Relaxed structures: amorphous SiO2/HfO2 with an oxide layer of 50% Be and 50% Ta

Each slab has the added oxide between SiO2 below and HfO2 above. Learned potentials melted, quenched and relaxed it. DFT then relaxed only its middle, for up to 12 steps.

A slab (Be4Hf24O110Si24Ta4), relaxed in r2SCAN:
166
Lattice="10.5 0 0 0 10.5 0 0 0 29" pbc="T T F"
O 3.003 5.303 5.348
O 2.218 7.992 5.382
O 0.328 6.162 5.581
O 0.389 10.054 5.619
O 3.007 0.001 5.911
O 3.948 2.685 5.902
Si 1.937 6.441 5.886
O 8.006 0.011 6.04
O 5.602 4.932 6.128
O 9.13 8.247 6.107
Si 1.809 9.397 6.144
Si 4.059 4.326 6.194
O 8.254 5.712 6.346
Si 9.46 9.825 6.402
Si 9.542 6.713 6.459
Si 3.913 1.186 6.621
O 5.473 0.71 6.777
Si 6.841 5.403 7.126
Si 6.946 0.243 7.283
O 2.064 6.485 7.512
O 3.537 4.511 7.675
O 1.465 8.93 7.707
O 6.519 6.773 7.949
O 9.767 10.467 7.892
O 10.076 6.903 7.986
O 3.166 1.264 8.066
O 7.665 1.368 8.234
O 7.048 4.171 8.181
O 6.835 9.361 8.153
Si 1.074 7.456 8.347
O 5.41 2.139 8.846
Si 9.141 1.09 8.909
Si 6.793 7.977 9.008
O 10.055 2.446 9.144
Si 6.767 2.884 9.124
O 1.459 4.125 9.174
Si 3.061 4.268 9.224
Si 4.014 1.515 9.417
O 1.158 7.224 9.896
O 8.131 7.788 9.882
O 3.423 2.882 10.043
O 4.129 10.49 9.954
O 3.631 5.497 10.105
O 5.617 8.284 10.078
Si 0.319 3.523 10.156
O 8.852 0.33 10.255
O 7.261 2.864 10.587
O 10.146 4.947 10.631
Si 4.463 9.129 10.842
Si 0.479 6.302 11.069
O 3.363 7.97 11.1
O 0.735 2.726 11.49
Si 3.313 6.371 11.46
Si 8.453 7.771 11.491
O 9.981 7.338 11.759
Si 8.906 0.219 11.877
O 1.8 5.945 11.934
O 5.272 1.885 11.961
O 2.606 1.017 12.068
O 7.515 6.636 12.122
O 8.296 9.24 12.159
O 10.471 0.346 12.299
O 4.736 9.834 12.266
Si 6.786 2.49 12.45
O 8.002 1.377 12.491
Si 1.111 1.503 12.518
Si 4.153 0.83 12.633
O 4.354 6.007 12.636
O 7.19 4.075 12.706
Si 7.675 5.496 13.284
O 9.245 5.449 13.776
O 0.994 1.919 14.093
O 6.408 2.282 14.148
O 4.017 0.997 14.189
O 6.769 6.089 14.494
Ta 4.558 6.372 14.544
Be 5.069 1.817 14.765
O 2.915 7.07 14.84
O 5.407 7.996 15.137
O 8.907 1.397 15.331
Ta 10.039 5.61 15.517
O 0.361 7.388 15.481
O 8.458 8.932 15.62
O 1.137 4.77 15.745
O 4.66 4.98 15.732
Ta 0.155 1.398 15.77
O 0.624 10.044 15.801
Be 1.931 7.601 15.859
Hf 7.266 2.444 16.008
Ta 7.083 7.709 16.017
Be 10.067 8.71 15.965
O 8.659 4.008 16.052
O 5.127 2.02 16.249
O 8.529 6.518 16.461
Be 3.684 1.902 16.71
O 0.453 2.71 17.131
O 2.376 8.238 17.21
O 2.833 0.798 17.445
O 7.239 1.049 17.481
O 3.213 3.233 17.451
O 6.598 3.605 17.633
O 6.391 6.239 17.564
O 10.06 8.606 17.632
O 6.708 8.762 17.56
O 10.217 5.536 17.727
O 10.08 0.584 17.769
Hf 4.785 4.697 17.849
O 3.068 5.787 17.77
Hf 1.508 4.493 17.851
Hf 8.154 4.92 17.887
Hf 1.385 9.833 17.935
Hf 8.384 9.889 18.091
O 8.636 3.232 19.026
Hf 3.006 7.316 19.14
Hf 3.182 1.927 19.229
Hf 6.529 2.011 19.2
Hf 10.224 2.054 19.202
Hf 10.117 7.217 19.21
O 4.836 3.243 19.339
Hf 6.342 7.504 19.264
O 4.636 8.429 19.284
O 1.429 3.195 19.432
O 8.316 8.448 19.489
O 1.316 8.477 19.501
O 1.437 0.629 19.64
O 4.938 0.783 19.62
O 1.313 5.907 19.609
O 4.911 5.896 19.608
O 8.365 5.946 19.612
O 8.328 0.68 19.7
O 3.115 1.815 21.312
O 6.612 1.815 21.309
O 10.113 1.817 21.309
O 3.115 7.062 21.296
O 6.619 7.066 21.295
O 10.122 7.063 21.293
O 3.119 4.533 21.495
O 6.617 4.536 21.488
O 10.117 4.535 21.493
O 3.117 9.787 21.5
O 6.615 9.789 21.503
O 10.118 9.789 21.497
Hf 1.367 0.404 21.791
Hf 4.866 0.404 21.796
Hf 8.367 0.404 21.793
Hf 1.368 5.65 21.776
Hf 4.867 5.652 21.774
Hf 8.367 5.653 21.774
Hf 3.117 3.068 22.894
Hf 6.616 3.071 22.889
Hf 10.115 3.069 22.891
Hf 3.116 8.311 22.884
Hf 6.617 8.313 22.885
Hf 10.119 8.312 22.881
O 4.87 7.019 23.247
O 8.37 7.02 23.247
O 1.362 1.77 23.266
O 4.868 1.773 23.269
O 8.364 1.775 23.265
O 1.367 4.213 23.309
O 4.868 4.217 23.31
O 8.364 4.219 23.308
O 1.367 7.014 23.252
O 1.367 9.456 23.313
O 4.863 9.46 23.318
O 8.37 9.461 23.314

A slab (Be4Hf24O110Si24Ta4), relaxed in r2SCAN:
166
Lattice="10.5 0 0 0 10.5 0 0 0 29" pbc="T T F"
O 7.656 1.917 5.547
O 2.867 2.865 5.511
O 5.545 3.432 5.478
O 0.218 3.483 5.473
O 0.972 0.906 5.61
O 0.403 8.743 5.667
O 8.999 10.304 5.666
O 10.279 6.094 5.784
O 8.203 4.44 5.883
Si 1.363 2.436 6
Si 7.058 3.302 6.095
Si 9.795 4.607 6.234
O 2.228 7.192 6.196
Si 0.024 10.211 6.188
Si 7.805 0.562 6.411
Si 4.264 2.882 6.357
Si 0.621 7.326 6.407
O 6.435 10.212 6.407
O 4.045 9.175 6.657
O 4.459 1.349 6.886
Si 3.308 7.849 7.205
Si 5.028 10.358 7.19
O 4.31 6.599 7.495
O 1.403 2.57 7.622
O 4.238 3.925 7.615
O 6.815 3.069 7.666
O 10.083 4.404 7.845
O 0.079 10.281 7.825
O 8.265 0.832 7.957
O 2.075 5.135 8.027
O 0.199 7.421 7.991
Si 3.682 5.298 8.248
Si 1.043 3.939 8.421
O 2.537 8.238 8.594
O 5.268 10.115 8.769
Si 9.358 0.05 8.878
Si 7.23 3.332 9.225
Si 1.114 7.74 9.302
O 8.362 9.358 9.303
O 8.714 2.867 9.747
O 4.036 5.38 9.803
O 1.079 3.507 9.937
O 7.206 4.812 9.883
O 6.15 2.507 10.075
O 8.229 7.028 10.093
O 1.267 6.374 10.246
O 9.842 0.711 10.272
Si 5.188 9.825 10.325
O 0.446 8.714 10.384
Si 7.777 8.501 10.523
O 6.114 8.495 10.576
O 3.596 9.995 10.669
Si 8.047 5.705 10.95
Si 9.236 2.014 11.012
Be 4.36 5.987 11.046
O 5.956 0.349 11.277
O 9.568 5.246 11.379
Si 6.314 1.872 11.548
O 2.562 2.005 11.537
Si 1.359 3.081 11.455
Si 0.596 5.772 11.585
Si 2.836 0.392 11.798
O 8.532 8.857 11.906
O 7.94 1.8 12.014
O 10.426 2.516 11.977
O 1.536 4.549 12.171
O 7.23 5.946 12.332
O 1.47 10.27 12.254
O 4.644 6.471 12.377
Hf 0.004 8.998 12.358
O 5.465 2.654 12.62
O 0.639 6.926 12.791
O 3.881 0.238 13.021
Si 5.928 6.158 13.319
O 9.69 10.458 13.581
O 6.389 0.363 13.838
Be 5.463 3.417 13.908
O 5.696 4.841 14.186
Ta 8.157 0.672 14.287
O 6.131 7.328 14.47
Ta 4.607 0.693 14.641
O 1.008 8.79 14.606
Hf 1.548 6.758 14.752
O 8.367 2.46 14.878
O 2.708 0.813 15.249
O 5.162 2.49 15.174
O 1.826 4.776 15.285
O 3.293 7.312 15.401
O 4.936 9.779 15.758
Ta 1.305 10.215 15.881
O 8.023 10.379 15.93
Hf 5.025 7.795 16.023
Si 8.432 3.136 16.343
O 0.065 1.003 16.393
O 0.436 6.568 16.358
Be 5.661 3.078 16.506
O 9.83 3.878 16.546
O 7.024 3.996 16.453
Be 6.962 5.516 16.79
Ta 1.122 4.516 16.981
O 5.538 6.062 17.142
O 10.464 9.176 17.155
O 2.462 9.681 17.294
O 8.236 6.125 17.446
Hf 9.112 0.121 17.629
O 8.144 2.057 17.554
O 4.953 2.531 17.739
O 1.889 2.912 17.766
Hf 9.889 7.451 17.923
O 2.612 5.451 18.004
O 4.951 8.645 18.188
O 8.14 8.862 18.184
O 0.122 5.406 18.592
Hf 3.416 2.254 18.821
Hf 3.076 9 18.979
Hf 5.02 5.565 19.069
O 1.295 7.816 19.069
O 6.508 4.188 19.226
O 6.418 0.412 19.43
Hf 8.167 5.455 19.367
Hf 6.567 8.932 19.38
Hf 7.44 2.114 19.514
O 9.002 0.695 19.611
O 6.522 6.838 19.591
O 3.438 0.346 19.694
Hf 1.711 5.999 19.671
O 3.753 3.957 19.817
O 3.657 7.071 19.828
O 9.192 7.152 19.849
O 8.905 3.666 19.87
O 0.11 2.053 21.42
O 5.359 2.052 21.418
O 0.111 5.553 21.421
O 5.361 5.554 21.421
O 0.111 9.052 21.42
O 5.361 9.052 21.421
O 8.082 2.05 21.614
O 2.832 2.051 21.615
O 2.832 5.549 21.615
O 8.083 5.549 21.616
O 2.833 9.048 21.616
O 8.082 9.049 21.616
Hf 3.946 0.3 21.903
Hf 9.196 0.3 21.903
Hf 3.946 3.799 21.903
Hf 9.198 3.799 21.904
Hf 3.947 7.299 21.905
Hf 9.197 7.3 21.904
Hf 1.36 2.048 23.004
Hf 6.609 2.048 23.004
Hf 1.36 5.548 23.006
Hf 6.611 5.548 23.005
Hf 1.361 9.046 23.005
Hf 6.61 9.047 23.004
O 0.065 0.302 23.377
O 2.506 0.298 23.426
O 5.314 0.303 23.377
O 7.756 0.298 23.426
O 0.064 3.802 23.378
O 2.506 3.798 23.429
O 5.315 3.802 23.376
O 7.756 3.798 23.428
O 0.064 7.303 23.38
O 2.505 7.296 23.428
O 5.314 7.302 23.379
O 7.755 7.297 23.428

A slab (Be4Hf24O110Si24Ta4), relaxed in r2SCAN:
166
Lattice="10.5 0 0 0 10.5 0 0 0 29" pbc="T T F"
O 1.528 5.65 5.425
O 10.086 7.745 5.525
O 2.357 2.89 5.627
O 7.409 8.107 5.613
O 4.692 8.739 5.566
O 2.846 0.21 5.674
O 0.362 1.265 5.7
O 2.122 8.178 6.045
O 3.949 4.829 6.05
Si 0.961 7.053 6.107
O 8.904 10.155 6.094
Si 1.901 1.433 6.189
Si 2.369 4.428 6.18
Si 8.849 8.543 6.246
O 8.444 2.309 6.326
O 6.804 4.389 6.339
Si 3.306 9.261 6.273
Si 5.981 8.136 6.377
Si 9.491 1.085 6.546
Si 5.364 5.053 6.82
O 5.612 6.641 6.86
Si 8.04 3.655 7.149
O 9.398 4.539 7.401
O 1.598 4.3 7.636
O 0.579 6.617 7.624
O 6.166 9.104 7.684
O 1.927 1.31 7.821
O 8.875 8.168 7.82
O 3.611 9.394 7.872
O 9.86 1.13 8.133
Si 0.256 5.11 8.139
O 5.057 4.369 8.251
O 7.438 3.297 8.627
Si 4.966 9.235 8.763
Si 0.757 1.27 8.938
Si 6.083 3.792 9.367
Si 8.831 8.148 9.423
O 4.853 7.848 9.61
O 0.105 5.16 9.73
O 5.125 10.421 9.829
O 0.887 2.577 9.88
O 7.975 6.879 9.922
O 0.823 0.064 10.016
O 10.336 8.053 9.978
O 8.117 9.414 10.141
O 5.327 2.645 10.198
O 6.467 4.915 10.437
O 2.409 7.924 10.524
Si 3.95 7.745 10.947
Si 7.519 5.903 11.123
Si 0.928 7.92 11.148
Si 10.408 5.206 11.342
Si 1.465 2.777 11.395
O 3.007 3.228 11.358
Si 5.159 10.39 11.458
Si 0.446 0.14 11.614
Si 4.506 2.675 11.597
O 4.102 6.311 11.637
O 8.838 5.16 11.683
Si 8.105 9.879 11.702
O 9.362 0.378 11.887
O 0.605 6.548 11.936
O 4.463 8.978 11.926
O 6.676 0.066 11.973
O 4.357 1.136 12.067
O 0.598 3.949 12.056
O 1.263 1.392 12.219
O 0.843 9.176 12.182
O 6.721 6.51 12.398
O 5.27 3.658 12.632
O 8.2 8.653 12.777
Ta 4.803 5.456 13.171
O 3.221 5.144 13.964
Ta 7.153 7.732 14.101
O 5.178 7.118 14.184
O 7.758 6.066 14.773
O 3.068 10.472 14.912
O 6.083 9.143 14.954
O 2.628 7.399 15.103
Be 1.175 7.76 15.149
O 4.798 2.048 15.204
O 5.401 4.813 15.247
O 0.699 9.218 15.335
Hf 4.098 8.816 15.368
O 1.304 1.566 15.547
O 8.841 1.748 15.452
Be 5.644 3.252 15.529
Be 1.619 10.423 15.637
O 8.214 8.402 15.699
O 0.104 6.829 15.761
O 10.353 4.067 16.038
Hf 3.594 5.687 15.959
Ta 3.324 1.587 16.192
O 2.908 3.583 16.319
O 6.88 3.222 16.435
Hf 7.251 5.229 16.446
Ta 10.228 2.192 16.499
Be 7.719 1.889 16.646
Si 0.021 5.52 16.71
O 4.46 7.435 16.811
Hf 9.884 8.817 16.817
O 4.778 10.127 16.937
Hf 6.638 8.99 17.062
O 2.25 0.06 17.215
O 7.31 0.407 17.196
O 10.176 0.26 17.385
O 9.045 5.707 17.456
O 6.752 6.802 17.527
O 1.455 5.48 17.562
O 4.363 5.112 17.793
O 8.81 2.324 17.965
O 3.971 1.991 18.068
O 1.204 2.483 18.299
O 0.401 8.06 18.292
Hf 2.866 3.765 18.36
O 8.317 8.788 18.412
Hf 4.741 0.1 18.942
Hf 1.278 0.588 18.919
O 5.633 8.72 18.893
Hf 8.359 0.637 18.984
Hf 4.851 6.831 18.976
O 3.107 7.711 19.24
Hf 8.299 6.783 19.277
Hf 1.43 6.742 19.364
O 2.984 0.059 19.813
O 10.073 0.107 19.844
O 6.516 0.511 19.765
O 2.812 5.146 19.803
O 6.611 5.817 19.772
O 10.002 5.872 19.808
O 1.274 1.533 21.428
O 4.775 1.532 21.43
O 8.277 1.534 21.429
O 1.277 6.781 21.427
O 4.776 6.782 21.425
O 8.275 6.784 21.427
O 1.28 4.255 21.624
O 4.778 4.255 21.625
O 8.278 4.257 21.623
O 1.282 9.507 21.625
O 4.778 9.505 21.625
O 8.278 9.507 21.624
Hf 3.031 0.12 21.915
Hf 6.528 0.121 21.914
Hf 10.03 0.12 21.912
Hf 3.029 5.37 21.912
Hf 6.528 5.37 21.911
Hf 10.029 5.37 21.91
Hf 1.278 2.784 23.013
Hf 4.778 2.785 23.014
Hf 8.279 2.785 23.012
Hf 1.279 8.034 23.012
Hf 4.778 8.033 23.012
Hf 8.277 8.034 23.012
O 3.026 1.492 23.384
O 6.528 1.492 23.384
O 10.028 1.488 23.385
O 3.029 3.933 23.442
O 6.529 3.932 23.439
O 10.028 3.93 23.435
O 3.03 6.741 23.381
O 6.526 6.741 23.382
O 10.027 6.738 23.382
O 3.029 9.182 23.444
O 6.528 9.181 23.44
O 10.029 9.178 23.435

A slab (Be4Hf24O110Si24Ta4), relaxed in r2SCAN:
166
Lattice="10.5 0 0 0 10.5 0 0 0 29" pbc="T T F"
O 2.196 9.582 5.405
O 3.457 1.497 5.544
O 4.907 9.695 5.563
O 2.229 6.995 5.69
O 3.56 4.339 5.787
O 10.252 8.343 5.92
Si 3.481 10.419 5.975
Si 1.383 8.343 6.124
O 7.583 8.795 6.175
Si 3.714 2.834 6.474
Si 2.72 5.62 6.454
Si 6.082 9.27 6.64
O 10.402 2.577 6.685
O 9.355 0.16 6.76
O 1.267 4.969 6.774
Si 9.071 9.065 6.831
O 5.261 2.635 6.994
Si 0.986 3.529 7.448
O 6.335 0.138 7.455
Si 9.438 1.567 7.541
O 5.471 8.047 7.504
O 2.467 2.821 7.571
O 3.37 10.364 7.615
O 7.912 2.169 7.694
O 3.667 6.087 7.7
O 1.453 8.596 7.73
Si 6.341 1.71 7.81
O 9.073 8.654 8.419
Si 4.519 7.212 8.512
Si 2.511 9.425 8.633
O 0.241 3.894 8.822
O 10.253 1.353 8.935
O 9.43 6.233 9.16
O 3.45 8.221 9.223
O 5.947 2.062 9.333
O 5.116 6.21 9.641
O 7.186 7.524 9.624
Si 8.794 7.639 9.605
O 1.734 10.293 9.726
Si 10.481 5.166 9.795
Si 0.537 0.761 10.261
O 1.344 5.89 10.309
Si 6.422 6.451 10.519
Si 5.183 2.089 10.721
O 3.685 2.686 10.735
O 7.338 5.181 10.898
O 1.22 1.973 11.063
O 9.203 7.956 11.091
O 5.168 0.541 11.212
O 9.834 4.611 11.183
O 10.184 10.466 11.455
Si 1.639 6.722 11.676
O 1.247 8.244 11.662
Be 10.31 8.777 11.791
Si 2.548 2.405 11.891
O 5.974 2.91 11.87
Si 8.49 4.898 11.977
O 3.26 6.514 12.042
O 6.067 7.026 11.976
O 3.86 9.127 12.211
O 7.866 1.182 12.466
Si 4.399 0.122 12.559
O 3.174 1.142 12.798
O 2.198 3.605 12.831
O 8.215 3.64 12.916
Ta 4.511 7.556 12.885
Si 7.055 2.507 12.988
O 0.993 6.065 13.034
O 8.628 5.995 13.28
Ta 9.244 0.263 13.369
Be 8.357 7.765 13.447
O 9.529 8.84 13.352
Be 1.427 4.573 13.677
O 5.445 10.377 13.769
O 6.968 8.201 13.999
O 10.249 1.39 14.422
Be 1.574 6.619 14.373
O 6.498 2.476 14.471
O 0.04 4.237 14.519
Si 9.224 5.187 14.689
O 4.077 7.682 14.666
Si 6.577 9.616 14.695
O 7.967 10.46 14.747
O 2.305 5.366 14.896
O 5.33 4.899 15.085
O 1.402 7.839 15.241
O 9.495 6.528 15.537
O 8.399 4.133 15.619
O 3.111 2.964 15.797
Hf 10.25 2.696 16.042
Ta 3.77 4.856 16.014
O 3.459 0.125 16.09
Hf 6.51 3.497 16.209
O 5.935 9.465 16.158
Hf 3.165 8.521 16.335
Si 2.901 1.584 16.629
Ta 10.498 7.672 16.712
O 1.286 1.517 16.855
O 6.354 1.696 17.064
O 3.656 6.525 17.083
O 9.204 1.729 17.374
O 4.793 4.003 17.428
O 1.5 8.781 17.436
O 9.322 8.823 17.538
Hf 5.191 0.082 17.631
O 0.421 3.766 17.78
O 3.759 1.629 18.038
O 7.477 3.788 18.097
O 0.432 6.586 18.148
O 4.199 8.827 18.074
O 7.544 6.709 18.297
Hf 7.575 1.852 18.802
O 6.871 10.373 18.796
Hf 0.497 1.81 18.867
Hf 7.629 8.478 19.138
Hf 4.121 6.915 19.165
O 0.989 0.046 19.272
O 2.818 5.214 19.263
Hf 4.117 3.561 19.355
Hf 0.745 4.88 19.401
Hf 0.705 8.675 19.392
Hf 7.474 5.183 19.515
O 5.362 5.261 19.589
O 5.847 2.466 19.84
O 2.062 2.794 19.776
O 9.29 2.172 19.882
O 9.401 5.212 19.93
O 2.361 7.71 19.902
O 5.851 7.813 19.904
O 9.362 8.057 19.97
O 0.574 3.855 21.524
O 4.073 3.853 21.526
O 7.575 3.855 21.524
O 0.573 9.103 21.506
O 4.07 9.102 21.506
O 7.572 9.102 21.508
O 0.575 1.332 21.715
O 4.078 1.329 21.715
O 7.577 1.331 21.716
O 0.574 6.576 21.707
O 4.075 6.577 21.709
O 7.574 6.576 21.708
Hf 2.326 2.446 22.011
Hf 5.826 2.445 22.011
Hf 9.325 2.447 22.011
Hf 2.324 7.694 21.991
Hf 5.825 7.693 21.99
Hf 9.325 7.692 21.991
Hf 0.574 5.113 23.104
Hf 4.074 5.114 23.105
Hf 7.574 5.113 23.105
Hf 0.575 10.357 23.094
Hf 4.076 10.355 23.094
Hf 7.576 10.357 23.095
O 2.326 1.007 23.53
O 5.827 1.006 23.533
O 9.326 1.005 23.532
O 2.322 3.821 23.479
O 5.824 3.822 23.479
O 9.323 3.821 23.48
O 2.323 6.263 23.524
O 5.824 6.263 23.526
O 9.324 6.262 23.526
O 2.326 9.068 23.459
O 5.823 9.068 23.458
O 9.327 9.066 23.459

A slab (Be4Hf24O110Si24Ta4), relaxed in r2SCAN:
166
Lattice="10.5 0 0 0 10.5 0 0 0 29" pbc="T T F"
O 2.8 1.732 5.388
O 3.78 4.45 5.482
O 2.109 9.531 5.621
O 5.702 6.305 5.737
O 2.849 6.98 5.813
Si 4.111 5.93 6.132
Si 3.501 2.99 6.171
O 8.087 7.658 6.207
Si 2.239 0.499 6.319
O 0.204 7.961 6.519
Si 1.842 8.138 6.462
O 8.111 5.045 6.609
Si 7.133 6.383 6.609
O 0.777 1.049 6.746
O 4.866 2.257 6.661
O 9.102 10.183 6.724
O 8.94 2.442 7.034
Si 9.228 8.556 6.976
Si 9.775 1.052 7.333
O 2.535 3.349 7.435
O 3.264 0.193 7.6
Si 8.142 3.76 7.634
O 4.159 5.885 7.756
O 6.579 3.515 7.912
O 2.259 8.384 8.031
Si 5.511 2.351 8.135
O 6.653 6.576 8.151
O 4.837 8.443 8.165
Si 3.508 9.333 8.494
Si 5.133 6.892 8.599
O 8.918 8.432 8.567
O 6.283 1.079 8.781
O 9.939 0.973 8.953
Si 2.794 3.078 9.004
O 8.663 4.085 9.145
O 4.367 2.756 9.204
O 1.913 1.766 9.489
O 2.42 4.334 9.917
Si 9.419 9.19 9.931
Si 0.642 0.914 10.027
O 3.274 9.74 10.013
O 8.194 10.216 10.125
Si 6.79 0.422 10.241
O 4.846 6.745 10.179
O 0.459 9.78 10.166
Si 8.005 4.304 10.641
O 5.708 9.843 10.742
O 8.093 5.898 10.904
O 6.503 3.861 10.973
O 9.35 8.177 11.153
Si 4.199 9.841 11.332
O 0.25 1.571 11.441
Si 2.591 4.429 11.533
O 7.06 1.298 11.642
O 9.041 3.56 11.665
Si 4.254 6.875 11.684
O 2.91 5.992 11.839
Si 8.704 6.96 11.912
Be 5.442 3.528 12.005
O 3.878 0.696 12.117
O 3.84 3.503 12.056
O 1.153 3.998 12.13
O 4.011 8.422 12.113
Si 10.43 2.949 12.223
O 5.319 6.216 12.721
O 9.918 6.308 12.751
O 7.588 7.515 12.954
O 5.728 2.788 13.447
Ta 7.303 1.289 13.518
Ta 3.802 1.845 13.74
O 10.103 2.524 13.746
Si 6.402 6.778 13.775
O 8.67 0.129 14.004
O 6.062 0.073 14.22
O 2.335 2.668 14.188
Si 10.323 6.226 14.278
O 1.395 6.068 14.409
O 3.244 0.114 14.492
O 7.006 5.53 14.637
O 5.747 7.941 14.708
O 7.687 2.6 14.999
O 9.69 4.917 15.01
O 4.305 4.786 15.074
O 9.523 7.376 15.203
O 3.155 7.643 15.294
O 0.865 9.421 15.35
Si 6.014 9.379 15.399
O 4.648 2.119 15.594
Hf 9.637 2.844 15.593
Hf 5.966 3.818 15.619
Ta 2.796 5.692 15.647
Hf 9.385 9.571 15.647
Ta 2.662 9.409 15.765
O 7.414 9.218 16.185
Hf 8.467 5.922 16.388
O 4.83 9.854 16.424
O 9.488 0.995 16.465
O 1.803 4.526 16.752
O 8.774 4.032 17.031
O 6.571 5.598 17.07
O 2.454 0.49 17.327
Hf 4.525 1.336 17.437
O 3.502 6.068 17.443
O 5.893 3.062 17.534
O 2.799 8.504 17.551
Be 3.904 7.489 17.721
O 9.705 9.305 17.701
Be 1.819 1.856 17.944
O 9.542 6.317 18.026
O 6.344 0.769 18.129
O 0.381 2.481 18.108
Be 6.946 2.207 18.326
O 3.127 2.641 18.345
Hf 9.59 0.801 18.53
O 5.135 7.793 18.521
Hf 2.686 4.568 18.704
O 8.359 2.374 18.931
Hf 9.566 4.154 18.946
Hf 6.208 6.06 18.954
Hf 6.265 9.419 19.072
Hf 2.33 9.505 19.148
O 7.494 7.716 19.185
Hf 9.604 8.008 19.217
O 4.316 10.299 19.446
O 0.816 0.264 19.527
O 0.896 4.95 19.519
O 1.036 8.011 19.464
O 7.881 5.086 19.603
O 4.436 5.229 19.573
O 8.124 10.234 19.586
O 2.648 3.883 21.189
O 6.148 3.882 21.191
O 9.647 3.884 21.192
O 2.648 9.132 21.189
O 6.147 9.133 21.19
O 9.646 9.134 21.189
O 2.648 1.159 21.385
O 6.148 1.16 21.387
O 9.648 1.16 21.386
O 2.648 6.41 21.387
O 6.149 6.409 21.386
O 9.649 6.412 21.383
Hf 0.897 0.047 21.671
Hf 4.398 0.047 21.674
Hf 7.897 0.048 21.674
Hf 0.897 5.297 21.674
Hf 4.398 5.297 21.674
Hf 7.899 5.297 21.674
Hf 2.648 2.633 22.773
Hf 6.148 2.634 22.775
Hf 9.648 2.633 22.775
Hf 2.648 7.883 22.774
Hf 6.149 7.882 22.773
Hf 9.648 7.882 22.772
O 0.901 3.928 23.146
O 4.394 3.928 23.147
O 7.895 3.929 23.149
O 0.896 9.178 23.145
O 4.397 9.177 23.147
O 7.897 9.177 23.147
O 0.897 1.486 23.197
O 4.398 1.487 23.198
O 7.898 1.488 23.199
O 0.897 6.737 23.199
O 4.399 6.737 23.199
O 7.901 6.737 23.199
